Relaxed structures from a DFT study of Mn on Ga's site at the intrinsic stacking fault on (111) in GaN (F-43m)

They can include metastable forms and reference structures, such as a clean host or a free molecule. Learned potentials proposed many of the starting structures, and made any amorphous part.

A guest at one site (Ga95MnN96, charge -1, net moment 5 μB), relaxed in r2SCAN:
192
Lattice="9.543 -5.5097 0 0 11.0193 0 0 0 20.7713" pbc="T T T"
Ga 4.769 -2.753 0.007
Ga 7.948 -2.752 -0.002
Ga 0.001 0.001 0.006
Ga 3.18 0.001 0.006
Ga 6.36 0.002 0.007
Ga 1.591 2.754 0.006
Ga 4.776 2.758 -0.002
Ga 7.955 2.757 0.007
Ga 0 5.507 0.007
Ga 3.181 5.507 0.007
Ga 6.365 5.512 0.007
Ga 1.591 8.26 -0.002
N 4.767 -2.753 1.95
N 7.94 -2.747 1.931
N 0.001 0.001 1.944
N 3.18 0.001 1.944
N 6.359 0.004 1.95
N 9.542 -0.004 1.95
N 1.591 2.755 1.944
N 4.784 2.763 1.931
N 7.957 2.757 1.95
N 3.182 5.506 1.95
N 6.365 5.513 1.95
N 1.591 8.251 1.931
Ga 6.362 -3.668 2.604
Ga 9.535 -3.668 2.607
Ga 4.766 -0.914 2.606
Ga 7.949 -0.92 2.604
Ga 3.189 1.842 2.607
Ga 6.363 1.842 2.604
Ga 1.591 4.585 2.606
Ga 4.776 4.59 2.604
Ga 7.959 4.595 2.606
Ga 0.004 7.344 2.604
Ga 3.177 7.344 2.604
Ga 1.591 10.092 2.607
N 9.457 -3.623 4.512
N 7.94 -0.905 4.549
N 6.379 1.842 4.549
N 9.538 1.82 4.549
N 3.268 1.887 4.512
N 4.784 4.605 4.549
N 3.186 7.33 4.549
N 6.345 7.351 4.549
N 1.591 10.002 4.512
N 4.771 -0.917 4.551
N 1.591 4.591 4.551
N 7.953 4.592 4.551
Ga 7.954 -4.58 5.188
Ga 6.36 -1.834 5.193
Ga 9.535 -1.842 5.188
Mn 1.59 0.919 5.201
Ga 4.77 0.929 5.188
Ga 7.953 0.919 5.196
Ga 3.189 3.667 5.188
Ga 6.365 3.675 5.193
Ga 1.591 6.425 5.193
Ga 4.772 6.429 5.196
Ga 0.01 9.179 5.188
Ga 3.172 9.179 5.188
N 3.184 -1.838 7.149
N 6.363 -1.837 7.149
N 4.775 0.917 7.149
N 0 3.677 7.149
N 3.182 3.677 7.149
N 6.361 3.673 7.149
N 9.54 3.672 7.149
N 1.591 6.43 7.149
N 7.949 6.427 7.149
N 7.953 0.919 7.151
N 4.772 6.429 7.151
N 1.591 0.919 7.265
Ga 4.771 -2.753 7.79
Ga 7.957 -2.757 7.789
Ga 0.006 0.004 7.798
Ga 3.175 0.004 7.798
Ga 6.361 0.001 7.79
Ga 1.591 2.749 7.798
Ga 4.767 2.753 7.789
Ga 7.954 2.757 7.79
Ga 0.001 5.509 7.79
Ga 3.181 5.509 7.79
Ga 6.364 5.511 7.79
Ga 1.591 8.27 7.789
N 4.773 -2.756 9.745
N 7.953 -2.755 9.746
N 6.364 0 9.745
N 4.771 2.755 9.746
N 7.951 2.754 9.745
N 0 5.512 9.745
N 3.182 5.512 9.745
N 6.36 5.509 9.745
N 1.591 8.266 9.746
N 3.193 -0.006 9.763
N 1.591 2.769 9.763
N 9.532 5.504 9.763
Ga 3.183 -1.837 10.389
Ga 6.363 -1.836 10.384
Ga 1.591 0.919 10.369
Ga 4.774 0.918 10.389
Ga 7.953 0.919 10.384
Ga 0 3.676 10.389
Ga 3.182 3.676 10.389
Ga 6.361 3.673 10.384
Ga 9.541 3.672 10.389
Ga 1.591 6.43 10.384
Ga 4.772 6.429 10.384
Ga 7.951 6.428 10.389
N 7.95 -4.589 12.342
N 6.361 -1.836 12.338
N 9.54 -1.835 12.342
N 1.591 0.919 12.332
N 4.774 0.921 12.342
N 7.953 0.919 12.337
N 3.184 3.675 12.342
N 6.363 3.674 12.338
N 1.591 6.428 12.338
N 4.772 6.428 12.337
N 0 9.18 12.342
N 3.181 9.18 12.342
Ga 4.772 -2.755 12.979
Ga 7.951 -2.753 12.981
Ga 0.002 0.001 12.974
Ga 3.18 0.001 12.974
Ga 6.363 0.001 12.979
Ga 1.591 2.754 12.974
Ga 4.773 2.756 12.981
Ga 7.953 2.755 12.979
Ga 0 5.511 12.979
Ga 3.182 5.511 12.979
Ga 6.362 5.51 12.979
Ga 1.591 8.263 12.981
N 4.772 -2.755 14.931
N 7.952 -2.754 14.932
N 0 0.001 14.927
N 3.181 0.001 14.927
N 6.363 0 14.931
N 1.591 2.755 14.927
N 4.772 2.756 14.932
N 7.952 2.755 14.931
N 0 5.511 14.931
N 3.181 5.511 14.931
N 6.362 5.51 14.931
N 1.591 8.264 14.932
Ga 6.362 -3.673 15.579
Ga 1.591 -0.917 15.576
Ga 4.771 -0.917 15.575
Ga 7.953 -0.917 15.579
Ga 0.001 1.837 15.576
Ga 3.181 1.837 15.576
Ga 6.362 1.837 15.579
Ga 1.591 4.591 15.575
Ga 4.772 4.592 15.579
Ga 7.954 4.593 15.575
Ga 0 7.347 15.579
Ga 3.181 7.347 15.579
N 6.362 -3.672 17.526
N 1.591 -0.917 17.524
N 4.77 -0.917 17.522
N 7.952 -0.917 17.526
N 0 1.837 17.524
N 3.181 1.837 17.524
N 6.363 1.837 17.526
N 1.591 4.59 17.522
N 4.772 4.592 17.526
N 7.954 4.593 17.522
N 0 7.346 17.526
N 3.181 7.346 17.526
Ga 7.953 -4.591 18.176
Ga 3.181 -1.835 18.176
Ga 6.36 -1.835 18.175
Ga 1.591 0.919 18.176
Ga 4.771 0.919 18.176
Ga 7.953 0.919 18.179
Ga 0 3.673 18.176
Ga 3.181 3.673 18.176
Ga 6.365 3.675 18.175
Ga 1.591 6.426 18.175
Ga 4.772 6.429 18.179
Ga 0 9.184 18.176
N 7.953 -4.59 20.119
N 3.18 -1.836 20.119
N 6.357 -1.833 20.117
N 1.591 0.919 20.119
N 4.771 0.919 20.119
N 7.953 0.919 20.124
N 0 3.673 20.119
N 3.181 3.673 20.119
N 6.367 3.677 20.117
N 1.591 6.422 20.117
N 4.772 6.429 20.124
N 0.001 9.183 20.119

A guest at one site (Ga95MnN96, charge -1, net moment 5 μB), relaxed in r2SCAN:
192
Lattice="9.543 -5.5097 0 0 11.0193 0 0 0 20.7713" pbc="T T T"
Mn 0 0.001 0.005
Ga 6.362 0.001 0.001
Ga 3.181 5.511 0.001
N 4.773 -2.755 1.953
N 7.953 -2.75 1.954
N 3.184 -0.001 1.954
N 6.362 0.001 1.957
N 1.59 2.76 1.954
N 4.77 2.755 1.953
N 7.949 2.754 1.954
N 0 5.513 1.953
N 3.181 5.511 1.957
N 6.359 5.509 1.954
N 1.594 8.264 1.954
N 0 0.001 2.066
Ga 6.367 -3.675 2.591
Ga 1.583 -0.913 2.603
Ga 4.77 -0.918 2.594
Ga 7.954 -0.918 2.594
Ga 0 1.829 2.603
Ga 3.176 1.835 2.591
Ga 6.362 1.839 2.594
Ga 1.589 4.591 2.594
Ga 4.773 4.592 2.594
Ga 7.96 4.597 2.603
Ga 3.181 7.349 2.594
Ga 0 7.353 2.591
N 6.364 -3.673 4.55
N 3.179 1.837 4.55
N 0 7.35 4.55
N 1.602 -0.924 4.571
N 4.774 -0.92 4.552
N 7.953 -0.914 4.552
N 6.358 1.837 4.552
N 0 1.851 4.571
N 1.59 4.596 4.552
N 4.769 4.59 4.552
N 7.941 4.586 4.571
N 3.184 7.346 4.552
Ga 7.956 -4.592 5.193
Ga 3.186 -1.838 5.199
Ga 6.365 -1.837 5.19
Ga 1.587 0.917 5.193
Ga 4.769 0.918 5.19
Ga 7.952 0.923 5.19
Ga 0 3.68 5.199
Ga 3.178 3.673 5.19
Ga 6.357 3.672 5.199
Ga 1.591 6.432 5.19
Ga 4.774 6.427 5.19
Ga 0 9.188 5.193
N 7.952 -4.59 7.15
N 6.363 -1.836 7.145
N 1.591 0.92 7.15
N 4.77 0.918 7.145
N 7.952 0.921 7.145
N 3.18 3.674 7.145
N 1.591 6.43 7.145
N 4.772 6.428 7.145
N 0 9.183 7.15
N 3.185 -1.838 7.153
N 0 3.679 7.153
N 6.358 3.672 7.153
Ga 4.775 -2.755 7.793
Ga 7.953 -2.753 7.792
Ga 0 0.001 7.792
Ga 3.181 0 7.792
Ga 6.362 0.001 7.79
Ga 1.589 2.756 7.792
Ga 4.768 2.754 7.793
Ga 7.952 2.757 7.792
Ga 0 5.515 7.793
Ga 3.181 5.511 7.79
Ga 6.362 5.51 7.792
Ga 1.591 8.266 7.792
N 4.773 -2.754 9.742
N 7.952 -2.753 9.741
N 0 0.001 9.741
N 3.181 0.001 9.741
N 6.362 0.001 9.74
N 1.591 2.756 9.741
N 4.77 2.755 9.742
N 7.952 2.756 9.741
N 0 5.513 9.742
N 3.181 5.511 9.74
N 6.362 5.511 9.741
N 1.591 8.265 9.741
Ga 7.952 -4.59 10.387
Ga 3.181 -1.836 10.386
Ga 6.362 -1.835 10.388
Ga 1.59 0.919 10.387
Ga 4.772 0.919 10.388
Ga 7.952 0.92 10.388
Ga 0 3.675 10.386
Ga 3.18 3.675 10.388
Ga 6.362 3.674 10.386
Ga 1.591 6.429 10.388
Ga 4.771 6.428 10.388
Ga 0 9.184 10.387
N 7.952 -4.59 12.332
N 3.18 -1.835 12.331
N 6.362 -1.835 12.334
N 1.59 0.919 12.332
N 4.772 0.919 12.334
N 7.952 0.919 12.334
N 0 3.673 12.331
N 3.181 3.675 12.334
N 6.363 3.675 12.331
N 1.591 6.429 12.334
N 4.771 6.429 12.334
N 0 9.184 12.332
Ga 4.769 -2.752 12.98
Ga 7.953 -2.754 12.981
Ga 0 0.001 12.982
Ga 3.181 0.001 12.981
Ga 6.362 0.001 12.985
Ga 1.59 2.756 12.981
Ga 4.773 2.757 12.98
Ga 7.952 2.756 12.981
Ga 0 5.509 12.98
Ga 3.181 5.511 12.985
Ga 6.362 5.511 12.981
Ga 1.59 8.266 12.981
N 4.766 -2.751 14.923
N 7.952 -2.754 14.924
N 0 0.001 14.925
N 3.181 0.002 14.924
N 6.362 0.001 14.93
N 1.591 2.755 14.924
N 4.776 2.759 14.923
N 7.953 2.756 14.924
N 0 5.505 14.923
N 3.181 5.511 14.93
N 6.362 5.511 14.924
N 1.59 8.266 14.924
Ga 6.357 -3.669 15.575
Ga 1.59 -0.917 15.583
Ga 4.769 -0.916 15.583
Ga 7.952 -0.92 15.583
Ga 0 1.837 15.583
Ga 3.185 1.84 15.575
Ga 6.364 1.839 15.583
Ga 1.59 4.59 15.583
Ga 4.774 4.594 15.583
Ga 7.953 4.593 15.583
Ga 0 7.342 15.575
Ga 3.179 7.349 15.583
N 6.349 -3.665 17.508
N 1.59 -0.917 17.521
N 4.768 -0.914 17.526
N 7.951 -0.921 17.526
N 0 1.837 17.521
N 3.193 1.845 17.508
N 6.366 1.839 17.526
N 1.592 4.588 17.526
N 4.775 4.596 17.526
N 7.953 4.593 17.521
N 0 7.333 17.508
N 3.177 7.349 17.526
Ga 7.944 -4.585 18.184
Ga 3.175 -1.832 18.182
Ga 6.358 -1.837 18.181
Ga 1.598 0.924 18.184
Ga 4.772 0.924 18.181
Ga 7.956 0.917 18.181
Ga 0 3.667 18.182
Ga 3.185 3.672 18.181
Ga 6.368 3.678 18.182
Ga 1.587 6.427 18.181
Ga 4.771 6.434 18.181
Ga 0 9.175 18.184
N 7.866 -4.54 20.088
N 3.18 -1.835 20.127
N 6.35 -1.823 20.126
N 4.788 0.924 20.126
N 7.947 0.903 20.126
N 1.677 0.969 20.088
N 0 3.674 20.127
N 3.193 3.687 20.126
N 6.362 3.675 20.127
N 1.595 6.412 20.126
N 4.754 6.433 20.126
N 0 9.084 20.088
Ga 4.769 -2.752 20.769
Ga 7.945 -2.76 20.765
Ga 3.179 0.011 20.765
Ga 1.598 2.75 20.765
Ga 4.774 2.758 20.769
Ga 7.962 2.752 20.765
Ga 0 5.508 20.769
Ga 6.363 5.521 20.765
Ga 1.581 8.262 20.765
